Relaxed structures: Fm-3m NdS(100) on R-3m RbLuSe2(10-11)

8 cells of NdS(100) on 4 of RbLuSe2(10-11), with [01-1] along [1-210]; the film is strained by +1.4% and −1.6% in the plane and +0.2% along its normal. The learned potential PET-MAD placed the film on the substrate, for up to three pairs of terminations. DFT then relaxed up to 6 Å on each side of the interface, with the rest of the substrate held and the rest of the film rigid, and the same atoms of each slab alone.

The interface (24 Lu, 40 Nd, 24 Rb, 40 S and 48 Se atoms), relaxed in r2SCAN+rVV10:
176
Lattice="8.2219 0 0 -4.111 15.9562 0 0 0 50.4" pbc="T T F"
Rb 2.022 5.028 7.277
Rb -0.034 13.006 7.277
Se 0.022 7.504 8.21
Se -2.034 15.482 8.21
Se 4.093 7.417 8.262
Se 2.037 15.395 8.262
Lu -0.016 0.811 9.401
Lu 4.128 0.845 9.433
Lu -2.071 8.79 9.401
Lu 2.072 8.823 9.433
Se 2.045 2.722 10.122
Se -0.011 10.7 10.122
Se 6.177 2.67 10.151
Se 4.122 10.648 10.151
Rb -0.057 5.266 10.823
Rb -2.112 13.245 10.823
Rb 4.168 5.241 10.856
Rb 2.112 13.219 10.856
Se 2.047 7.824 11.93
Se 6.178 7.835 11.924
Se -0.009 15.802 11.93
Se 4.122 15.813 11.924
Lu 2.056 1.638 12.766
Lu 6.167 1.623 12.766
Lu 0 9.616 12.766
Lu 4.112 9.601 12.766
Se 0 3.29 13.722
Se 4.111 3.29 13.722
Se -2.055 11.268 13.722
Se 2.055 11.268 13.722
Rb 2.055 5.86 14.535
Rb 6.166 5.86 14.535
Rb 0 13.838 14.535
Rb 4.111 13.838 14.535
Se 2.056 0.451 15.349
Se 6.166 0.451 15.349
Se 0 8.429 15.349
Se 4.111 8.429 15.349
Lu 0 2.135 16.296
Lu 4.111 2.135 16.296
Lu -2.055 10.114 16.296
Lu 2.055 10.114 16.296
Se 2.055 3.82 17.242
Se 6.166 3.82 17.242
Se 0 11.798 17.242
Se 4.111 11.798 17.242
Rb 0 6.389 18.056
Rb 4.111 6.389 18.056
Rb -2.055 14.367 18.056
Rb 2.055 14.367 18.056
Se 0 0.981 18.869
Se 4.111 0.981 18.869
Se -2.055 8.959 18.869
Se 2.056 8.959 18.869
Lu 2.055 2.665 19.816
Lu 6.166 2.665 19.816
Lu 0 10.643 19.816
Lu 4.111 10.643 19.816
Se 0 4.349 20.763
Se 4.111 4.349 20.763
Se -2.055 12.328 20.763
Se 2.056 12.328 20.763
Rb 2.055 6.919 21.576
Rb 6.166 6.919 21.576
Rb 0 14.897 21.576
Rb 4.111 14.897 21.576
Se 2.055 1.51 22.39
Se 6.166 1.51 22.39
Se 0 9.488 22.39
Se 4.111 9.488 22.39
Lu 0.036 3.182 23.312
Lu 4.146 3.189 23.294
Lu -2.085 11.161 23.311
Lu 2.018 11.167 23.291
Se 2.112 4.947 24.233
Se 6.235 4.923 24.235
Se 4.05 12.902 24.221
Se -0.054 12.922 24.251
Rb 4.178 7.47 25.141
Rb -2.11 15.458 25.148
Rb -0.118 7.507 25.317
Rb 2.184 15.476 25.322
Se 4.259 2.116 25.899
Se 1.926 10.088 25.896
Se 0.155 2.105 25.968
Se -2.21 10.077 25.954
Lu 2.234 3.871 26.699
Lu 6.384 3.882 26.725
Lu -0.195 11.826 26.715
Lu 3.939 11.863 26.706
Se 4.375 5.239 27.922
Se 0.271 5.27 27.944
Se -2.303 13.253 27.911
Se 1.808 13.179 27.963
Rb 2.408 7.842 28.193
Rb -0.271 15.803 28.192
S 3.097 3.171 30.946
S 3.155 11.136 30.934
S 7.2 3.197 30.954
Nd 5.137 5.196 31.031
S -1 7.217 30.994
S -0.968 11.188 30.962
Nd -3.015 13.18 31.028
S 3.136 15.196 30.988
Nd 1.003 5.175 31.083
S 3.099 7.213 31.095
Nd 1.143 13.147 31.089
S -0.961 15.188 31.095
Nd 1.026 1.228 31.293
Nd 5.22 9.205 31.3
Nd 5.212 1.241 31.355
Nd 1.032 9.224 31.356
Nd 3.12 3.2 33.914
Nd 7.231 3.2 33.913
S 1.065 5.208 33.931
S 5.176 5.214 33.906
Nd -0.987 7.221 33.932
Nd -0.972 11.177 33.919
Nd 3.131 11.181 33.909
S -3.037 13.188 33.904
S 1.076 13.192 33.936
Nd 3.128 15.202 33.93
S 1.073 1.223 34.008
S 5.178 1.224 34.038
Nd 3.116 7.223 33.957
S 1.074 9.202 34.04
S 5.18 9.202 34.011
Nd -0.982 15.197 33.958
Nd 1.071 1.224 36.805
Nd 5.182 1.224 36.805
S 3.126 3.219 36.805
S 7.237 3.219 36.805
Nd 1.071 5.213 36.805
Nd 5.182 5.213 36.805
S -0.985 7.208 36.805
S 3.126 7.208 36.805
Nd 1.071 9.202 36.805
Nd 5.182 9.202 36.805
S -0.985 11.197 36.805
S 3.126 11.197 36.805
Nd -3.04 13.191 36.805
Nd 1.071 13.191 36.805
S -0.985 15.186 36.805
S 3.126 15.186 36.805
S 1.071 1.231 39.744
S 5.181 1.231 39.744
S 1.07 5.22 39.744
S 5.181 5.22 39.744
S 1.071 9.209 39.744
S 5.182 9.209 39.744
S -3.04 13.198 39.744
S 1.07 13.198 39.744
Nd 3.127 3.225 39.761
Nd 7.239 3.225 39.761
Nd -0.983 7.214 39.761
Nd 3.128 7.214 39.761
Nd -0.983 11.203 39.761
Nd 3.127 11.203 39.761
Nd -0.983 15.192 39.761
Nd 3.128 15.192 39.761
Nd 1.07 1.232 42.575
Nd 5.181 1.232 42.575
Nd 1.07 5.221 42.575
Nd 5.181 5.221 42.575
Nd 1.07 9.21 42.575
Nd 5.181 9.21 42.575
Nd -3.041 13.199 42.575
Nd 1.07 13.199 42.575
S 3.126 3.227 42.835
S 7.237 3.227 42.835
S -0.985 7.216 42.835
S 3.126 7.216 42.835
S -0.985 11.205 42.835
S 3.126 11.205 42.835
S -0.985 15.194 42.835
S 3.126 15.194 42.835

The slab of R-3m RbLuSe2(10-11) alone (24 Lu, 24 Rb and 48 Se atoms), relaxed in r2SCAN+rVV10:
96
Lattice="8.2219 0 0 -4.111 15.9562 0 0 0 35.84" pbc="T T F"
Rb 2.022 5.028 7.13
Rb -0.034 13.006 7.13
Se 4.093 7.417 8.115
Se 0.022 7.504 8.063
Se 2.037 15.395 8.115
Se -2.034 15.482 8.063
Lu -0.016 0.811 9.254
Lu 4.128 0.845 9.286
Lu -2.071 8.79 9.254
Lu 2.072 8.823 9.286
Se 2.045 2.722 9.975
Se 6.177 2.67 10.004
Se 4.122 10.648 10.004
Se -0.011 10.7 9.975
Rb 4.168 5.241 10.708
Rb -0.057 5.266 10.676
Rb -2.112 13.245 10.676
Rb 2.112 13.219 10.708
Se 2.047 7.824 11.783
Se 6.178 7.835 11.776
Se -0.009 15.802 11.783
Se 4.122 15.813 11.776
Lu 2.056 1.638 12.619
Lu 6.167 1.623 12.618
Lu 0 9.616 12.619
Lu 4.112 9.601 12.618
Se 0 3.29 13.574
Se 4.111 3.29 13.574
Se -2.055 11.268 13.574
Se 2.055 11.268 13.574
Rb 2.055 5.86 14.388
Rb 6.166 5.86 14.388
Rb 0 13.838 14.388
Rb 4.111 13.838 14.388
Se 2.056 0.451 15.201
Se 6.166 0.451 15.201
Se 0 8.429 15.201
Se 4.111 8.429 15.201
Lu 0 2.135 16.148
Lu 4.111 2.135 16.148
Lu -2.055 10.114 16.148
Lu 2.055 10.114 16.148
Se 2.055 3.82 17.095
Se 6.166 3.82 17.095
Se 0 11.798 17.095
Se 4.111 11.798 17.095
Rb 0 6.389 17.908
Rb 4.111 6.389 17.908
Rb -2.055 14.367 17.908
Rb 2.055 14.367 17.908
Se 0 0.981 18.722
Se 4.111 0.981 18.722
Se -2.055 8.959 18.722
Se 2.056 8.959 18.722
Lu 2.055 2.665 19.669
Lu 6.166 2.665 19.669
Lu 0 10.643 19.669
Lu 4.111 10.643 19.669
Se 0 4.349 20.615
Se 4.111 4.349 20.615
Se -2.055 12.328 20.615
Se 2.056 12.328 20.615
Rb 2.055 6.919 21.429
Rb 6.166 6.919 21.429
Rb 0 14.897 21.429
Rb 4.111 14.897 21.429
Se 2.055 1.51 22.243
Se 6.166 1.51 22.243
Se 0 9.488 22.243
Se 4.111 9.488 22.243
Lu -0.001 3.182 23.176
Lu 4.111 3.167 23.177
Lu 2.056 11.145 23.177
Lu -2.055 11.16 23.176
Se 2.066 4.941 24.024
Se 6.155 4.937 24.028
Se 0.011 12.92 24.024
Se 4.101 12.915 24.028
Rb -0.053 7.525 25.099
Rb 4.168 7.508 25.135
Rb -2.11 15.504 25.103
Rb 2.112 15.486 25.133
Se -0.012 2.138 25.792
Se 4.12 2.081 25.843
Se -2.066 10.115 25.792
Se 2.066 10.059 25.842
Lu 2.042 3.934 26.506
Lu 6.179 3.966 26.526
Lu -0.012 11.912 26.505
Lu 4.126 11.943 26.526
Se 0.015 5.318 27.689
Se 4.094 5.262 27.724
Se 2.041 13.239 27.723
Se -2.038 13.296 27.689
Rb 2.072 7.704 28.72
Rb 0.025 15.681 28.72

The strained slab of Fm-3m NdS(100) alone (40 Nd and 40 S atoms), relaxed in r2SCAN+rVV10:
80
Lattice="8.2219 0 0 -4.111 15.9562 0 0 0 25.6" pbc="T T F"
S 3.14 3.262 6.934
S 7.251 3.262 6.934
S -0.971 7.251 6.934
S 3.14 7.251 6.934
S -0.971 11.24 6.934
S 3.14 11.24 6.934
S -0.971 15.229 6.934
S 3.14 15.229 6.934
Nd 1.085 1.268 7.268
Nd 5.196 1.268 7.268
Nd 1.085 5.257 7.268
Nd 5.196 5.257 7.268
Nd 1.085 9.246 7.268
Nd 5.196 9.246 7.268
Nd -3.026 13.235 7.268
Nd 1.085 13.235 7.268
Nd 3.141 3.261 9.912
Nd 7.252 3.261 9.912
Nd -0.97 7.25 9.912
Nd 3.142 7.25 9.912
Nd -0.97 11.239 9.912
Nd 3.141 11.239 9.912
Nd -0.97 15.228 9.912
Nd 3.141 15.228 9.912
S 1.086 1.266 9.993
S 5.197 1.266 9.993
S 1.086 5.256 9.993
S 5.197 5.255 9.993
S 1.086 9.244 9.993
S 5.197 9.245 9.993
S -3.025 13.234 9.993
S 1.086 13.234 9.993
Nd 1.087 1.264 12.803
Nd 5.198 1.264 12.803
S 3.143 3.259 12.803
S 7.254 3.259 12.803
Nd 1.087 5.253 12.803
Nd 5.198 5.253 12.803
S -0.968 7.248 12.803
S 3.143 7.248 12.803
Nd 1.087 9.242 12.803
Nd 5.198 9.242 12.803
S -0.968 11.237 12.803
S 3.143 11.237 12.803
Nd -3.024 13.231 12.803
Nd 1.087 13.231 12.803
S -0.968 15.226 12.803
S 3.143 15.226 12.803
S 1.087 1.271 15.743
S 5.198 1.271 15.743
S 1.087 5.26 15.743
S 5.198 5.26 15.743
S 1.087 9.249 15.743
S 5.198 9.249 15.743
S -3.024 13.238 15.743
S 1.087 13.238 15.743
Nd 3.144 3.265 15.76
Nd 7.255 3.265 15.76
Nd -0.967 7.254 15.76
Nd 3.144 7.254 15.76
Nd -0.967 11.243 15.76
Nd 3.144 11.243 15.76
Nd -0.967 15.232 15.76
Nd 3.144 15.232 15.76
Nd 1.086 1.271 18.573
Nd 5.197 1.271 18.573
Nd 1.086 5.26 18.573
Nd 5.197 5.26 18.573
Nd 1.086 9.249 18.573
Nd 5.197 9.249 18.573
Nd -3.025 13.239 18.573
Nd 1.086 13.239 18.573
S 3.142 3.267 18.833
S 7.253 3.267 18.833
S -0.969 7.256 18.833
S 3.142 7.256 18.833
S -0.969 11.245 18.833
S 3.142 11.245 18.833
S -0.969 15.234 18.833
S 3.142 15.234 18.833
